Relaxed structures from a DFT study of interstitial Li at the I2 stacking fault on (0001) in GaN (P63mc)

They can include metastable forms and reference structures, such as a clean host or a free molecule. Learned potentials proposed many of the starting structures, and made any amorphous part.

A guest at one site (Ga120LiN120, charge +1), relaxed in r2SCAN:
241
Lattice="9.551 -5.5143 0 0 11.0286 0 -1.5918 -0.9191 25.9299" pbc="T T T"
Ga 4.776 -2.757 0.001
Ga 7.96 -2.757 0.001
Ga 0.001 0 0.001
Ga 3.184 0 0
Ga 6.369 0 0
Ga 1.592 2.757 0
Ga 4.777 2.757 0
Ga 7.961 2.757 0
Ga 0.001 5.514 0.001
Ga 3.185 5.515 0
Ga 6.369 5.515 0
Ga 1.593 8.272 0.001
N 4.776 -2.757 1.952
N 7.96 -2.757 1.952
N 0.001 0 1.952
N 3.185 0 1.951
N 6.369 0 1.951
N 1.593 2.757 1.951
N 4.776 2.757 1.951
N 7.96 2.757 1.952
N 0.001 5.514 1.952
N 3.185 5.515 1.951
N 6.368 5.514 1.952
N 1.593 8.272 1.952
Ga 6.368 -3.676 2.587
Ga 1.593 -0.919 2.588
Ga 4.777 -0.919 2.587
Ga 7.96 -0.919 2.588
Ga 0.001 1.838 2.588
Ga 3.185 1.838 2.587
Ga 6.368 1.838 2.587
Ga 1.593 4.595 2.587
Ga 4.776 4.595 2.587
Ga 7.96 4.595 2.588
Ga 0.001 7.353 2.587
Ga 3.185 7.353 2.588
N 6.368 -3.676 4.541
N 1.592 -0.918 4.542
N 4.777 -0.918 4.542
N 7.961 -0.919 4.543
N 0.001 1.837 4.542
N 3.185 1.838 4.542
N 6.368 1.837 4.542
N 1.594 4.595 4.542
N 4.776 4.595 4.542
N 7.96 4.595 4.543
N 0.001 7.352 4.541
N 3.185 7.353 4.543
Ga 4.778 -2.756 5.173
Ga 7.96 -2.759 5.173
Ga 0.001 0 5.175
Ga 3.185 0 5.173
Ga 6.369 0 5.175
Ga 1.593 2.757 5.173
Ga 4.776 2.757 5.173
Ga 7.96 2.756 5.173
Ga 0.002 5.515 5.173
Ga 3.185 5.515 5.175
Ga 6.367 5.515 5.173
Ga 1.591 8.273 5.173
N 4.779 -2.754 7.13
N 7.961 -2.761 7.13
N -0.001 -0.001 7.135
N 3.185 0.001 7.131
N 6.37 -0.001 7.135
N 1.593 2.757 7.131
N 4.776 2.757 7.131
N 7.959 2.753 7.13
N 0.005 5.515 7.13
N 3.185 5.517 7.135
N 6.364 5.515 7.13
N 1.59 8.274 7.13
Ga 6.368 -3.676 7.763
Ga 1.594 -0.918 7.761
Ga 4.775 -0.918 7.761
Ga 7.967 -0.923 7.753
Ga 0.003 1.839 7.761
Ga 3.185 1.838 7.76
Ga 6.366 1.839 7.761
Ga 1.593 4.594 7.761
Ga 4.776 4.594 7.761
Ga 7.953 4.591 7.753
Ga 0.001 7.352 7.763
Ga 3.185 7.36 7.753
N 6.368 -3.676 9.724
N 1.593 -0.912 9.725
N 4.776 -0.912 9.725
N 7.977 -0.929 9.711
N 0.007 1.835 9.725
N 3.185 1.838 9.719
N 6.363 1.835 9.725
N 1.598 4.592 9.725
N 4.771 4.592 9.725
N 7.943 4.586 9.711
N 0.001 7.353 9.724
N 3.185 7.372 9.711
Ga -0.02 -0.012 10.314
Ga 6.39 -0.012 10.314
Ga 3.185 5.539 10.314
Ga 7.965 -2.763 10.351
Ga 4.779 -2.75 10.351
Ga 3.185 0.008 10.355
Ga 1.599 2.754 10.355
Ga 4.77 2.754 10.355
Ga 7.955 2.752 10.351
Ga 0.008 5.513 10.351
Ga 6.361 5.513 10.351
Ga 1.59 8.279 10.351
N 7.981 -2.774 12.312
N 4.781 -2.73 12.312
N -0.08 -0.047 12.278
N 3.185 0.041 12.338
N 6.45 -0.047 12.278
N 1.628 2.737 12.338
N 4.741 2.737 12.338
N 7.94 2.74 12.312
N 0.026 5.506 12.312
N 6.343 5.506 12.312
N 3.185 5.609 12.278
N 1.588 8.298 12.312
Ga 1.444 0.833 12.891
Ga 4.926 0.833 12.891
Ga 3.185 3.849 12.891
Ga 7.921 -4.604 12.959
Ga 6.396 -1.868 12.959
Ga 3.185 -1.822 12.962
Ga 8 0.91 12.959
Ga 0.015 3.668 12.962
Ga 6.354 3.668 12.962
Ga 1.581 6.472 12.959
Ga 4.789 6.472 12.959
Ga -0.026 9.161 12.959
Li 3.185 1.838 13.606
N 7.963 -4.596 14.908
N 3.185 -1.836 14.911
N 6.368 -1.835 14.908
N 1.624 0.938 14.882
N 4.745 0.938 14.882
N 7.957 0.918 14.908
N 3.185 3.64 14.882
N 0.003 3.676 14.911
N 6.367 3.676 14.911
N 1.596 6.432 14.908
N 4.774 6.432 14.908
N 0.001 9.194 14.908
Ga 6.368 -3.676 15.564
Ga 1.595 -0.915 15.556
Ga 4.774 -0.915 15.556
Ga 7.962 -0.92 15.562
Ga 0.005 1.839 15.556
Ga 6.364 1.839 15.556
Ga 1.595 4.592 15.556
Ga 4.775 4.592 15.556
Ga 7.958 4.594 15.562
Ga 0.001 7.353 15.564
Ga 3.185 7.355 15.562
Ga 3.185 1.838 15.742
N 6.368 -3.676 17.506
N 1.593 -0.913 17.503
N 4.777 -0.913 17.503
N 7.962 -0.92 17.507
N 0.006 1.835 17.503
N 6.364 1.835 17.503
N 1.598 4.593 17.503
N 4.772 4.593 17.503
N 7.958 4.595 17.507
N 0.001 7.353 17.506
N 3.185 7.355 17.507
N 3.185 1.838 17.606
Ga 7.959 -4.596 18.155
Ga 3.185 -1.836 18.156
Ga 6.37 -1.838 18.155
Ga 1.569 0.906 18.193
Ga 4.8 0.906 18.193
Ga 7.962 0.919 18.155
Ga 0.003 3.676 18.156
Ga 3.185 3.704 18.193
Ga 6.367 3.676 18.156
Ga 1.593 6.435 18.155
Ga 4.777 6.435 18.155
Ga 0 9.19 18.155
N 7.961 -4.594 20.1
N 3.185 -1.837 20.101
N 6.368 -1.838 20.1
N 1.588 0.917 20.123
N 4.781 0.917 20.123
N 7.96 0.92 20.1
N 0.002 3.676 20.101
N 3.185 3.682 20.123
N 6.368 3.676 20.101
N 1.593 6.433 20.1
N 4.777 6.433 20.1
N 0.002 9.191 20.1
Ga 6.368 -3.676 20.748
Ga 7.96 -0.918 20.748
Ga 7.961 4.596 20.748
Ga 0.001 7.353 20.748
Ga 3.185 7.352 20.748
Ga 1.592 -0.925 20.758
Ga 4.777 -0.925 20.758
Ga -0.004 1.841 20.758
Ga 3.185 1.838 20.759
Ga 6.374 1.841 20.758
Ga 1.588 4.599 20.758
Ga 4.781 4.599 20.758
N 6.368 -3.676 22.695
N 1.593 -0.921 22.701
N 4.777 -0.921 22.701
N 7.96 -0.919 22.695
N -0.001 1.839 22.701
N 3.185 1.838 22.702
N 6.37 1.839 22.701
N 1.591 4.596 22.701
N 4.778 4.596 22.701
N 7.961 4.596 22.695
N 0.001 7.353 22.695
N 3.185 7.352 22.695
Ga 7.959 -4.596 23.342
Ga 3.185 -1.84 23.344
Ga 6.37 -1.839 23.342
Ga 1.592 0.919 23.343
Ga 4.778 0.919 23.343
Ga 7.962 0.919 23.342
Ga -0.001 3.677 23.344
Ga 3.185 3.678 23.343
Ga 6.37 3.677 23.344
Ga 1.593 6.435 23.342
Ga 4.777 6.435 23.342
Ga 0 9.19 23.342
N 7.96 -4.595 25.29
N 3.185 -1.838 25.291
N 6.369 -1.838 25.29
N 1.593 0.919 25.291
N 4.777 0.919 25.291
N 7.961 0.919 25.29
N 0.001 3.677 25.291
N 3.185 3.677 25.291
N 6.369 3.677 25.291
N 1.593 6.434 25.29
N 4.777 6.434 25.29
N 0 9.19 25.29

A guest at one site (Ga120LiN120, charge +1), relaxed in r2SCAN:
241
Lattice="9.551 -5.5143 0 0 11.0286 0 -1.5918 -0.9191 25.9299" pbc="T T T"
Li 1.592 0.92 1.203
N 4.764 -2.751 1.94
N 7.938 -2.744 1.944
N 0.03 0.018 1.924
N 3.154 0.018 1.924
N 6.357 0.008 1.94
N 1.592 2.724 1.924
N 4.797 2.77 1.944
N 7.971 2.763 1.94
N -0.001 5.502 1.94
N 3.185 5.502 1.94
N 6.378 5.522 1.94
N 1.592 8.247 1.944
Ga 6.353 -3.67 2.594
Ga 1.592 -0.995 2.645
Ga 4.767 -0.913 2.586
Ga 7.947 -0.908 2.594
Ga 6.383 1.845 2.594
Ga -0.066 1.877 2.645
Ga 3.251 1.877 2.645
Ga 1.592 4.585 2.586
Ga 4.789 4.606 2.594
Ga 7.969 4.601 2.586
Ga -0.002 7.337 2.594
Ga 3.187 7.337 2.594
N 6.365 -3.673 4.539
N 4.77 -0.915 4.531
N 7.956 -0.917 4.539
N 6.371 1.842 4.539
N 1.592 4.589 4.531
N 4.78 4.597 4.539
N 7.966 4.6 4.531
N 0.001 7.349 4.539
N 3.183 7.349 4.539
N 1.592 -0.926 4.561
N -0.006 1.843 4.561
N 3.191 1.843 4.561
Ga 4.772 -2.755 5.188
Ga 7.946 -2.748 5.204
Ga -0.004 -0.002 5.202
Ga 3.188 -0.002 5.202
Ga 6.365 0.004 5.188
Ga 1.592 2.763 5.202
Ga 4.79 2.766 5.204
Ga 7.963 2.759 5.188
Ga -0.001 5.511 5.188
Ga 3.185 5.511 5.188
Ga 6.371 5.518 5.188
Ga 1.592 8.256 5.204
N 4.775 -2.755 7.132
N 7.957 -2.755 7.141
N 0.001 0.001 7.139
N 3.184 0.001 7.139
N 6.366 0.001 7.132
N 1.592 2.758 7.139
N 4.778 2.759 7.141
N 7.961 2.759 7.132
N 0.001 5.514 7.132
N 3.184 5.514 7.132
N 6.369 5.516 7.132
N 1.592 8.27 7.141
Ga 6.365 -3.676 7.784
Ga 1.592 -0.92 7.787
Ga 4.777 -0.919 7.785
Ga 7.959 -0.916 7.784
Ga -0.001 1.84 7.787
Ga 3.186 1.84 7.787
Ga 6.37 1.839 7.784
Ga 1.592 4.598 7.785
Ga 4.777 4.599 7.784
Ga 7.958 4.595 7.785
Ga -0.001 7.351 7.784
Ga 3.186 7.351 7.784
N 6.367 -3.675 9.729
N 1.592 -0.918 9.731
N 4.776 -0.918 9.73
N 7.959 -0.917 9.729
N 0 1.839 9.731
N 3.184 1.839 9.731
N 6.369 1.839 9.729
N 1.592 4.597 9.73
N 4.776 4.597 9.729
N 7.959 4.596 9.73
N 0 7.353 9.729
N 3.185 7.353 9.729
Ga 4.776 -2.756 10.373
Ga 7.959 -2.756 10.372
Ga 0 0.001 10.373
Ga 3.184 0.001 10.373
Ga 6.368 0.001 10.373
Ga 1.592 2.758 10.373
Ga 4.777 2.759 10.372
Ga 7.96 2.758 10.373
Ga 0 5.515 10.373
Ga 3.184 5.515 10.373
Ga 6.368 5.516 10.373
Ga 1.592 8.271 10.372
N 4.776 -2.756 12.322
N 7.959 -2.756 12.322
N 0 0.001 12.322
N 3.184 0.001 12.322
N 6.368 0.001 12.322
N 1.592 2.758 12.322
N 4.776 2.758 12.322
N 7.96 2.758 12.322
N 0 5.515 12.322
N 3.184 5.515 12.322
N 6.368 5.515 12.322
N 1.592 8.272 12.322
Ga 7.96 -4.594 12.964
Ga 3.184 -1.837 12.964
Ga 6.368 -1.837 12.964
Ga 1.592 0.92 12.964
Ga 4.776 0.92 12.963
Ga 7.96 0.92 12.964
Ga 0 3.677 12.964
Ga 3.184 3.677 12.963
Ga 6.368 3.677 12.964
Ga 1.592 6.434 12.964
Ga 4.776 6.434 12.964
Ga 0.001 9.192 12.964
N 7.96 -4.594 14.916
N 3.184 -1.837 14.916
N 6.368 -1.837 14.916
N 1.592 0.92 14.916
N 4.776 0.92 14.916
N 7.96 0.92 14.916
N 0 3.677 14.916
N 3.184 3.677 14.916
N 6.368 3.677 14.916
N 1.592 6.434 14.916
N 4.776 6.434 14.916
N 0 9.192 14.916
Ga 6.368 -3.676 15.555
Ga 1.592 -0.918 15.556
Ga 4.776 -0.918 15.555
Ga 7.96 -0.918 15.555
Ga 0 1.839 15.556
Ga 3.183 1.839 15.555
Ga 6.368 1.839 15.555
Ga 1.592 4.596 15.555
Ga 4.776 4.596 15.555
Ga 7.96 4.596 15.556
Ga 0 7.354 15.555
Ga 3.184 7.354 15.555
N 6.369 -3.676 17.508
N 1.592 -0.918 17.511
N 4.776 -0.919 17.509
N 7.96 -0.918 17.509
N 0 1.839 17.511
N 3.183 1.838 17.508
N 6.367 1.839 17.509
N 1.592 4.596 17.509
N 4.776 4.596 17.509
N 7.96 4.596 17.51
N 0 7.355 17.508
N 3.184 7.354 17.509
Ga 7.96 -4.595 18.144
Ga 3.184 -1.837 18.142
Ga 6.368 -1.838 18.14
Ga 1.592 0.92 18.144
Ga 4.775 0.92 18.14
Ga 7.96 0.921 18.14
Ga 0 3.677 18.142
Ga 3.184 3.676 18.14
Ga 6.368 3.677 18.142
Ga 1.592 6.435 18.14
Ga 4.777 6.434 18.14
Ga 0 9.192 18.144
N 7.96 -4.595 20.103
N 3.184 -1.837 20.1
N 6.368 -1.839 20.096
N 1.591 0.919 20.103
N 4.774 0.92 20.096
N 7.961 0.921 20.096
N 0 3.677 20.1
N 3.183 3.675 20.096
N 6.368 3.677 20.1
N 1.591 6.436 20.096
N 4.778 6.434 20.096
N 0 9.192 20.103
Ga 6.368 -3.675 20.73
Ga 1.593 -0.919 20.731
Ga 4.779 -0.918 20.724
Ga 7.958 -0.916 20.724
Ga 0 1.84 20.731
Ga 3.184 1.839 20.73
Ga 6.367 1.836 20.724
Ga 1.594 4.598 20.724
Ga 4.773 4.597 20.724
Ga 7.959 4.596 20.731
Ga 0 7.353 20.73
Ga 3.185 7.35 20.724
N 6.37 -3.677 22.691
N 1.596 -0.921 22.697
N 4.783 -0.918 22.682
N 7.956 -0.912 22.682
N 0 1.843 22.697
N 3.182 1.838 22.691
N 6.364 1.833 22.682
N 1.596 4.602 22.682
N 4.769 4.596 22.682
N 7.956 4.594 22.697
N 3.188 7.347 22.682
N 0 7.355 22.691
Ga 7.959 -4.594 23.318
Ga 3.201 -1.847 23.294
Ga 6.372 -1.837 23.318
Ga 1.593 0.92 23.318
Ga 4.774 0.916 23.318
Ga 7.957 0.923 23.318
Ga 0 3.696 23.294
Ga 3.18 3.677 23.318
Ga 6.351 3.667 23.294
Ga 1.594 6.437 23.318
Ga 4.778 6.431 23.318
Ga 0 9.19 23.318
N 7.973 -4.603 25.295
N 3.229 -1.864 25.256
N 6.379 -1.841 25.278
N 1.578 0.912 25.295
N 4.767 0.912 25.278
N 7.957 0.932 25.278
N 0 3.729 25.256
N 3.172 3.673 25.278
N 6.322 3.651 25.256
N 1.595 6.446 25.278
N 4.785 6.426 25.278
N 0 9.207 25.295
Ga 1.675 -0.966 25.845
Ga 0 1.934 25.845
Ga 7.877 4.548 25.845
Ga 6.369 -3.676 25.921
Ga 4.796 -0.92 25.919
Ga 7.951 -0.9 25.919
Ga 3.183 1.838 25.921
Ga 6.356 1.822 25.919
Ga 1.601 4.614 25.919
Ga 4.756 4.594 25.919
Ga 3.196 7.337 25.919
Ga 0 7.354 25.921

A guest at one site (Ga120LiN120, charge +1), relaxed in r2SCAN:
241
Lattice="9.551 -5.5143 0 0 11.0286 0 -1.5918 -0.9191 25.9299" pbc="T T T"
Ga 6.383 -0.006 0.001
Ga 9.549 0.016 0.001
Ga 7.946 2.747 0.001
Ga 3.186 5.53 0.001
Ga 6.352 5.508 0.001
Ga 4.788 8.261 0.001
Ga 3.251 -0.039 0.053
Ga 1.592 2.834 0.053
Ga 9.484 5.476 0.053
N 4.779 -2.758 1.946
N 7.965 -2.761 1.938
N 6.37 -0.003 1.946
N 4.77 2.754 1.938
N 7.956 2.756 1.946
N 0.001 5.518 1.946
N 3.183 5.518 1.946
N 6.365 5.512 1.946
N 1.592 8.279 1.938
N -0.006 -0.004 1.969
N 3.19 -0.004 1.969
N 1.592 2.765 1.969
Ga 6.37 -3.679 2.595
Ga 1.592 -0.924 2.609
Ga 4.79 -0.927 2.611
Ga 7.963 -0.92 2.595
Ga -0.004 1.841 2.609
Ga 3.188 1.841 2.609
Ga 6.365 1.835 2.595
Ga 1.592 4.612 2.611
Ga 4.772 4.595 2.595
Ga 7.945 4.587 2.611
Ga -0.001 7.356 2.595
Ga 3.185 7.356 2.595
N 6.369 -3.676 4.54
N 1.592 -0.919 4.547
N 4.778 -0.92 4.549
N 7.961 -0.92 4.54
N 0 1.838 4.547
N 3.184 1.838 4.547
N 6.366 1.838 4.54
N 1.592 4.598 4.549
N 4.775 4.595 4.54
N 7.957 4.594 4.549
N 0.001 7.354 4.54
N 3.184 7.354 4.54
Ga 4.777 -2.759 5.192
Ga 7.958 -2.756 5.193
Ga -0.001 0 5.194
Ga 3.185 0 5.194
Ga 6.37 0.001 5.192
Ga 1.592 2.759 5.194
Ga 4.777 2.758 5.193
Ga 7.958 2.755 5.192
Ga -0.001 5.517 5.192
Ga 3.186 5.517 5.192
Ga 6.365 5.515 5.192
Ga 1.592 8.27 5.193
N 4.776 -2.757 7.136
N 7.959 -2.757 7.137
N 0 0 7.138
N 3.184 0 7.138
N 6.368 0.001 7.136
N 1.592 2.758 7.138
N 4.776 2.758 7.137
N 7.959 2.757 7.136
N 0 5.515 7.136
N 3.185 5.515 7.136
N 6.367 5.515 7.136
N 1.592 8.272 7.137
Ga 6.368 -3.676 7.782
Ga 1.592 -0.919 7.782
Ga 4.777 -0.919 7.781
Ga 7.96 -0.918 7.782
Ga 0 1.839 7.782
Ga 3.184 1.839 7.782
Ga 6.368 1.838 7.782
Ga 1.592 4.597 7.781
Ga 4.776 4.596 7.782
Ga 7.959 4.595 7.781
Ga 0 7.353 7.782
Ga 3.184 7.353 7.782
N 6.368 -3.676 9.729
N 1.592 -0.919 9.729
N 4.776 -0.919 9.728
N 7.96 -0.919 9.729
N 0 1.839 9.729
N 3.184 1.839 9.729
N 6.368 1.839 9.729
N 1.592 4.596 9.728
N 4.776 4.596 9.729
N 7.959 4.596 9.729
N 0 7.353 9.729
N 3.184 7.353 9.729
Ga 4.776 -2.757 10.368
Ga 7.959 -2.757 10.368
Ga 0 0 10.368
Ga 3.184 0.001 10.368
Ga 6.368 0 10.368
Ga 1.592 2.758 10.368
Ga 4.776 2.758 10.368
Ga 7.96 2.758 10.368
Ga 0 5.515 10.368
Ga 3.184 5.515 10.368
Ga 6.368 5.515 10.368
Ga 1.592 8.272 10.368
N 4.775 -2.756 12.32
N 7.959 -2.757 12.321
N 0 0 12.321
N 3.184 0.001 12.32
N 6.368 0 12.321
N 1.592 2.757 12.32
N 4.776 2.758 12.321
N 7.96 2.758 12.321
N 0 5.514 12.32
N 3.184 5.515 12.321
N 6.368 5.515 12.321
N 1.592 8.272 12.321
Ga 7.959 -4.595 12.959
Ga 3.183 -1.837 12.958
Ga 6.367 -1.838 12.958
Ga 1.592 0.919 12.959
Ga 4.776 0.92 12.958
Ga 7.96 0.919 12.958
Ga 0 3.676 12.958
Ga 3.184 3.676 12.958
Ga 6.368 3.677 12.958
Ga 1.592 6.434 12.958
Ga 4.776 6.434 12.958
Ga 0 9.191 12.959
N 7.96 -4.595 14.916
N 3.182 -1.837 14.913
N 6.367 -1.838 14.914
N 1.592 0.919 14.916
N 4.775 0.92 14.914
N 7.96 0.919 14.914
N 0 3.675 14.913
N 3.184 3.676 14.914
N 6.369 3.677 14.913
N 1.591 6.434 14.914
N 4.776 6.434 14.914
N 0 9.191 14.916
Ga 4.775 -0.919 15.548
Ga 7.96 -0.919 15.548
Ga 6.368 1.839 15.548
Ga 1.591 4.595 15.548
Ga 4.776 4.595 15.548
Ga 3.183 7.353 15.548
Ga 6.368 -3.676 15.55
Ga 1.591 -0.919 15.552
Ga 0 1.838 15.552
Ga 3.183 1.838 15.55
Ga 7.96 4.596 15.552
Ga 0 7.353 15.55
N 6.367 -3.676 17.508
N 1.591 -0.918 17.511
N 4.774 -0.919 17.504
N 7.96 -0.92 17.504
N 0 1.837 17.511
N 3.183 1.838 17.508
N 6.368 1.84 17.504
N 1.591 4.594 17.504
N 4.777 4.595 17.504
N 7.96 4.596 17.511
N 0 7.353 17.508
N 3.183 7.354 17.504
Ga 7.958 -4.595 18.139
Ga 3.183 -1.838 18.137
Ga 6.366 -1.835 18.131
Ga 1.592 0.92 18.139
Ga 4.778 0.919 18.131
Ga 7.957 0.917 18.131
Ga 0 3.676 18.137
Ga 3.185 3.679 18.131
Ga 6.367 3.676 18.137
Ga 1.594 6.431 18.131
Ga 4.772 6.433 18.131
Ga 0 9.19 18.139
N 7.955 -4.593 20.105
N 3.182 -1.837 20.099
N 6.364 -1.832 20.089
N 1.596 0.921 20.105
N 4.783 0.919 20.089
N 7.955 0.913 20.089
N 0 3.674 20.099
N 3.187 3.682 20.089
N 6.369 3.677 20.099
N 1.595 6.427 20.089
N 4.768 6.433 20.089
N 0 9.186 20.105
Ga 6.351 -3.667 20.702
Ga 1.592 -0.919 20.726
Ga 4.773 -0.916 20.726
Ga 7.957 -0.922 20.726
Ga 0 1.839 20.725
Ga 3.2 1.848 20.702
Ga 6.371 1.838 20.726
Ga 1.594 4.592 20.726
Ga 4.777 4.599 20.726
Ga 7.958 4.595 20.726
Ga 0 7.333 20.702
Ga 3.18 7.352 20.726
N 6.322 -3.65 22.664
N 1.578 -0.911 22.702
N 4.767 -0.911 22.685
N 7.956 -0.931 22.685
N 0 1.822 22.702
N 6.379 1.842 22.685
N 3.229 1.864 22.664
N 1.594 4.583 22.685
N 4.784 4.603 22.685
N 7.973 4.603 22.702
N 0 7.3 22.664
N 3.172 7.356 22.685
Ga 7.877 -4.548 23.253
Ga 3.183 -1.838 23.328
Ga 6.356 -1.822 23.326
Ga 4.795 0.921 23.326
Ga 7.951 0.901 23.326
Ga 1.674 0.966 23.253
Ga 0 3.675 23.328
Ga 3.195 3.692 23.326
Ga 6.368 3.677 23.328
Ga 1.6 6.415 23.326
Ga 4.756 6.435 23.326
Ga 0 9.095 23.253
Li 0 0 24.542
N 7.989 -4.613 25.261
N 3.205 -1.851 25.282
N 6.379 -1.843 25.278
N 1.562 0.902 25.261
N 4.765 0.912 25.278
N 7.958 0.932 25.278
N 0 3.701 25.282
N 3.172 3.671 25.278
N 6.346 3.664 25.282
N 1.593 6.446 25.278
N 4.786 6.426 25.278
N 0 9.225 25.261
Ga 6.377 -3.682 25.923
Ga 3.174 1.833 25.923
Ga 0 7.363 25.923

A guest at one site (Ga120LiN120, charge +1), relaxed in r2SCAN:
241
Lattice="9.551 -5.5143 0 0 11.0286 0 -1.5918 -0.9191 25.9299" pbc="T T T"
Ga 4.775 -2.757 0.005
Ga 7.958 -2.756 0.004
Ga 0 0 0.005
Ga 3.184 0 0.005
Ga 6.367 0.001 0.005
Ga 1.592 2.758 0.005
Ga 4.776 2.758 0.004
Ga 7.959 2.757 0.005
Ga 0 5.515 0.005
Ga 3.184 5.515 0.005
Ga 6.367 5.515 0.005
Ga 1.592 8.271 0.004
N 4.775 -2.757 1.952
N 7.959 -2.756 1.952
N 0 0 1.952
N 3.184 0.001 1.952
N 6.367 0.001 1.952
N 1.592 2.758 1.952
N 4.776 2.758 1.951
N 7.959 2.758 1.952
N 0 5.515 1.952
N 3.184 5.515 1.952
N 6.367 5.515 1.952
N 1.592 8.272 1.952
Ga 6.367 -3.676 2.593
Ga 1.592 -0.919 2.592
Ga 4.776 -0.919 2.593
Ga 7.959 -0.918 2.593
Ga 0 1.839 2.592
Ga 3.184 1.839 2.592
Ga 6.367 1.839 2.593
Ga 1.592 4.596 2.593
Ga 4.776 4.596 2.593
Ga 7.959 4.596 2.593
Ga 0 7.353 2.593
Ga 3.184 7.353 2.593
N 6.367 -3.676 4.543
N 1.592 -0.919 4.542
N 4.776 -0.919 4.543
N 7.959 -0.918 4.543
N 0 1.839 4.542
N 3.184 1.839 4.543
N 6.367 1.839 4.543
N 1.592 4.596 4.543
N 4.776 4.596 4.543
N 7.959 4.596 4.543
N 0 7.353 4.543
N 3.184 7.353 4.543
Ga 4.776 -2.757 5.18
Ga 7.96 -2.756 5.179
Ga 0 0.001 5.179
Ga 3.184 0 5.179
Ga 6.367 0.001 5.18
Ga 1.592 2.758 5.179
Ga 4.776 2.758 5.18
Ga 7.959 2.758 5.179
Ga 0 5.515 5.18
Ga 3.184 5.515 5.18
Ga 6.367 5.515 5.179
Ga 1.592 8.272 5.179
N 4.776 -2.757 7.134
N 7.96 -2.756 7.133
N 0 0 7.133
N 3.184 0 7.133
N 6.367 0.001 7.133
N 1.591 2.758 7.133
N 4.776 2.758 7.134
N 7.959 2.758 7.133
N 0 5.515 7.134
N 3.184 5.515 7.133
N 6.367 5.514 7.133
N 1.592 8.272 7.133
Ga 6.368 -3.676 7.764
Ga 1.592 -0.919 7.766
Ga 4.776 -0.918 7.766
Ga 7.959 -0.919 7.767
Ga 0 1.839 7.766
Ga 3.183 1.838 7.764
Ga 6.368 1.838 7.767
Ga 1.592 4.596 7.767
Ga 4.776 4.596 7.767
Ga 7.959 4.596 7.766
Ga 0 7.354 7.764
Ga 3.184 7.353 7.767
N 6.37 -3.677 9.721
N 1.592 -0.918 9.723
N 4.776 -0.918 9.724
N 7.959 -0.919 9.724
N 0 1.838 9.723
N 3.181 1.837 9.721
N 6.368 1.838 9.724
N 1.592 4.596 9.724
N 4.776 4.596 9.724
N 7.96 4.596 9.723
N 0 7.356 9.721
N 3.184 7.353 9.724
Ga 4.779 -2.759 10.346
Ga 0 0 10.35
Ga 4.772 2.756 10.346
Ga 0 5.519 10.347
Ga 7.959 -2.757 10.35
Ga 3.183 0.001 10.35
Ga 6.367 0 10.354
Ga 1.592 2.757 10.35
Ga 7.96 2.758 10.35
Ga 3.184 5.515 10.354
Ga 6.368 5.515 10.35
Ga 1.592 8.272 10.35
N 4.786 -2.763 12.307
N 7.962 -2.757 12.315
N 0 0 12.314
N 3.182 -0.002 12.315
N 6.367 0 12.317
N 1.589 2.757 12.315
N 4.765 2.752 12.307
N 7.959 2.76 12.315
N 0 5.527 12.307
N 3.184 5.515 12.317
N 6.369 5.513 12.315
N 1.593 8.275 12.315
Ga 7.961 -4.596 12.942
Ga 3.198 -1.846 12.922
Ga 6.371 -1.838 12.946
Ga 1.591 0.919 12.942
Ga 4.774 0.917 12.946
Ga 7.958 0.923 12.946
Ga 0 3.693 12.922
Ga 3.18 3.676 12.946
Ga 6.353 3.668 12.922
Ga 1.593 6.437 12.946
Ga 4.777 6.431 12.946
Ga 0 9.192 12.942
N 7.973 -4.603 14.922
N 3.228 -1.863 14.885
N 6.378 -1.842 14.908
N 1.578 0.911 14.922
N 4.766 0.912 14.908
N 7.957 0.931 14.908
N 0 3.728 14.885
N 3.173 3.672 14.908
N 6.323 3.651 14.885
N 1.594 6.445 14.908
N 4.785 6.427 14.908
N 0 9.207 14.922
Ga 1.674 -0.966 15.479
Ga 0 1.934 15.479
Ga 7.877 4.548 15.479
Ga 6.369 -3.677 15.553
Ga 4.795 -0.92 15.551
Ga 7.951 -0.901 15.551
Ga 3.182 1.838 15.553
Ga 6.356 1.822 15.551
Ga 1.6 4.614 15.551
Ga 4.756 4.594 15.551
Ga 3.195 7.337 15.551
Ga 0 7.354 15.553
Li 0 0 16.766
N 6.346 -3.664 17.506
N 1.562 -0.902 17.486
N 4.765 -0.911 17.502
N 7.958 -0.931 17.502
N 0 1.804 17.486
N 6.379 1.844 17.502
N 3.205 1.851 17.506
N 1.593 4.583 17.502
N 4.786 4.603 17.502
N 7.989 4.613 17.486
N 0 7.328 17.506
N 3.172 7.358 17.502
Ga 3.175 -1.832 18.147
Ga 0 3.666 18.148
Ga 6.377 3.682 18.147
Ga 7.893 -4.556 18.208
Ga 6.355 -1.828 18.155
Ga 4.791 0.925 18.155
Ga 7.957 0.903 18.155
Ga 1.658 0.958 18.207
Ga 3.196 3.687 18.155
Ga 1.594 6.418 18.155
Ga 4.76 6.44 18.155
Ga 0 9.114 18.207
N 7.953 -4.591 20.123
N 3.178 -1.834 20.092
N 6.364 -1.837 20.1
N 1.598 0.923 20.123
N 4.778 0.922 20.1
N 7.96 0.916 20.1
N 0 3.67 20.092
N 3.188 3.678 20.1
N 6.374 3.68 20.092
N 1.591 6.43 20.1
N 4.773 6.437 20.1
N 0 9.184 20.123
Ga 4.773 -0.916 20.749
Ga 7.958 -0.922 20.749
Ga 6.371 1.84 20.749
Ga 1.593 4.592 20.749
Ga 4.778 4.599 20.749
Ga 3.18 7.354 20.749
Ga 6.353 -3.668 20.765
Ga 1.596 -0.921 20.763
Ga 0 1.843 20.763
Ga 3.198 1.847 20.765
Ga 7.955 4.593 20.764
Ga 0 7.337 20.765
N 6.365 -3.674 22.702
N 1.592 -0.918 22.701
N 4.774 -0.918 22.693
N 7.96 -0.92 22.693
N 0 1.838 22.701
N 3.186 1.84 22.702
N 6.369 1.84 22.693
N 1.591 4.594 22.693
N 4.777 4.596 22.693
N 7.959 4.596 22.701
N 0 7.35 22.702
N 3.182 7.354 22.693
Ga 7.958 -4.594 23.348
Ga 3.185 -1.838 23.346
Ga 6.366 -1.835 23.345
Ga 1.593 0.92 23.348
Ga 4.778 0.919 23.345
Ga 7.958 0.918 23.345
Ga 0 3.678 23.346
Ga 3.185 3.679 23.345
Ga 6.366 3.676 23.346
Ga 1.593 6.432 23.345
Ga 4.773 6.434 23.345
Ga 0 9.189 23.348
N 7.959 -4.594 25.291
N 3.184 -1.838 25.29
N 6.367 -1.837 25.289
N 1.592 0.92 25.291
N 4.776 0.919 25.289
N 7.959 0.919 25.289
N 0 3.677 25.29
N 3.184 3.678 25.289
N 6.367 3.677 25.29
N 1.592 6.433 25.289
N 4.775 6.434 25.289
N 0 9.191 25.291
